Relaxed surfaces of InY3As2Te2 (R-3m)

Miller indices refer to the conventional cell with roughly a = 4.2 Å, c = 45.1 Å. A slab's termination, or an adsorbate's site, needn't be the most stable one. Unless it was free, the lattice is the bulk crystal's, which may come from another functional.

A (0001) slab (4 As, 2 In, 4 Te and 6 Y atoms), relaxed in r2SCAN:
16
Lattice="4.216 0 0 0 7.3024 0 0 0 30.4143" pbc="T T F"
In 0 7.244 8.043
Te 2.108 1.222 10.03
Te 0 4.865 10.046
Y 2.108 3.679 11.875
Y 0 7.275 11.926
As 0 2.434 13.531
As 2.108 6.086 13.566
Y 2.108 1.217 15.207
Y 0 4.868 15.207
As 2.108 3.651 16.849
As 0 0 16.883
Y 0 2.461 18.488
Y 2.108 6.058 18.539
Te 2.108 1.212 20.384
Te 0 4.871 20.368
In 0 2.492 22.372

A (10-14) slab (6 As, 3 In, 6 Te and 9 Y atoms), relaxed in r2SCAN:
24
Lattice="4.216 0 0 0 15.879 0 0 0 26.0356" pbc="T T F"
Te 0 1.407 7.043
Y 2.108 3.224 8.296
In 2.108 15.402 8.485
As 0 5.076 8.973
Y 2.108 6.903 9.745
As 0 8.845 10.221
Y 2.108 10.694 10.94
Te 2.108 1.87 10.983
Te 0 12.841 11.355
Y 0 4.014 11.736
As 2.108 5.967 12.396
In 0 0 13.018
Y 0 7.939 13.018
As 2.108 9.912 13.64
Y 0 11.865 14.3
Te 0 3.038 14.681
Y 2.108 5.185 15.096
Te 2.108 14.009 15.053
As 0 7.034 15.815
Y 2.108 8.976 16.291
As 0 10.803 17.062
In 2.108 0.477 17.55
Y 2.108 12.655 17.739
Te 0 14.472 18.993

A (10-17) slab (16 As, 8 In, 16 Te and 24 Y atoms), relaxed in r2SCAN:
64
Lattice="8.4321 0 0 -2.108 17.35 0 0 0 28.0228" pbc="T T F"
Te 0 3.889 7.742
Te 4.217 3.605 8.094
In 0.001 0.208 8.371
Y 2.116 5.764 8.81
Y 6.317 5.765 8.81
As 4.217 7.684 9.094
As 0 7.682 9.16
Y 2.103 9.597 9.552
Y 6.329 9.602 9.551
As 0.001 11.567 9.556
As 4.216 11.562 9.564
Te 0.021 15.645 9.624
Te 4.195 15.643 9.619
In 6.449 2.306 9.848
Y 2.108 13.473 9.829
In 1.986 2.306 9.85
Y 6.324 13.492 9.854
Te 2.1 5.002 11.718
Te 6.333 5.002 11.717
Y 0 7.262 12.075
Y 4.216 7.266 12.056
As 2.11 9.284 12.359
As 6.322 9.285 12.36
Y 0 11.348 12.501
Y 4.216 11.349 12.497
As 2.107 13.419 12.645
As 6.325 13.412 12.655
Y 0 15.529 12.752
Y 4.217 15.529 12.751
Te 0 0.348 12.949
Te 4.217 0.359 12.901
In -0.001 3.601 14.025
In 4.217 3.57 13.997
Te -0.001 6.813 15.122
Te 4.217 6.824 15.074
Y 2.108 8.993 15.271
Y 6.324 8.993 15.272
As 0.001 11.103 15.378
As 4.215 11.11 15.368
Y 2.108 13.173 15.522
Y 6.324 13.172 15.526
As -0.002 15.238 15.664
As 4.218 15.237 15.663
Y 2.108 17.259 15.948
Y 6.324 17.256 15.967
Te 2.116 2.169 16.305
Te 6.315 2.169 16.306
In 2.23 4.866 18.172
In 6.199 4.865 18.175
Y 0 11.049 18.194
Y 4.216 11.03 18.169
Te 2.087 8.876 18.399
Te 6.345 8.878 18.404
As 2.107 12.955 18.467
As 6.325 12.959 18.459
Y 0.005 14.924 18.471
Y 4.211 14.92 18.471
As 2.108 16.84 18.862
As 6.324 16.838 18.928
Y 2.101 1.408 19.213
Y 6.331 1.407 19.213
In 4.215 6.963 19.651
Te -0.001 3.566 19.929
Te 4.216 3.282 20.281

A (10-17) slab (8 As, 4 In, 8 Te and 12 Y atoms), relaxed in r2SCAN with the first 13 atoms held:
32
Lattice="4.216 0 0 -2.108 17.35 0 0 0 27.0779" pbc="T T F"
Te 2.108 5.074 11.776
Y 0 7.299 11.918
As 2.108 9.323 12.175
Y 0 11.364 12.421
As 2.108 13.406 12.667
Y 0 15.43 12.924
Te 0 0.305 13.067
In 0 3.586 14.011
Te 0 6.867 14.956
Y 2.108 9.092 15.099
As 0 11.116 15.355
Y 2.108 13.157 15.602
As 0 15.199 15.848
In 0 0.156 7.891
Te 0 3.486 8.233
Y 2.108 5.647 8.841
As 0 7.621 8.969
Y 2.108 9.598 9.395
As 0 11.621 9.458
Te 0 15.757 9.656
Y 2.108 13.507 9.858
In 2.108 2.158 10.47
Y 2.108 17.244 16.111
Te 2.108 2.151 16.298
In 2.108 5.152 18.147
Te 2.108 8.786 18.198
Y 0 10.915 18.186
As 2.108 12.898 18.515
Y 0 14.882 18.64
As 2.108 16.854 19.012
Y 2.108 1.504 19.24
Te 0 3.551 20.005

A (1 0 -1 10) slab (8 As, 4 In, 8 Te and 12 Y atoms), relaxed in r2SCAN with the first 16 atoms held:
32
Lattice="4.216 0 0 0 19.4053 0 0 0 24.6201" pbc="T T F"
Te 2.108 4.564 10.494
Y 0 2.346 10.718
As 2.108 0.307 10.796
In 2.108 7.956 10.888
Y 0 17.658 10.888
As 2.108 15.604 10.98
Y 0 13.565 11.059
Te 2.108 11.347 11.282
Te 0 6.854 13.338
As 0 2.597 13.64
Y 2.108 4.636 13.561
Y 2.108 0.543 13.732
In 0 10.245 13.732
As 0 17.894 13.824
Y 2.108 15.855 13.902
Te 0 13.637 14.126
Te 0 2.14 7.6
As 0 17.41 7.957
Y 2.108 19.395 7.993
In 0 5.394 8.091
As 0 13.364 8.142
Te 0 9.109 8.242
Y 2.108 15.373 8.171
Y 2.108 11.275 8.314
Y 0 6.926 16.306
Y 0 2.828 16.449
Te 2.108 9.092 16.378
As 2.108 4.837 16.478
In 2.108 12.807 16.529
Y 0 18.211 16.627
As 2.108 0.791 16.663
Te 2.108 16.061 17.021
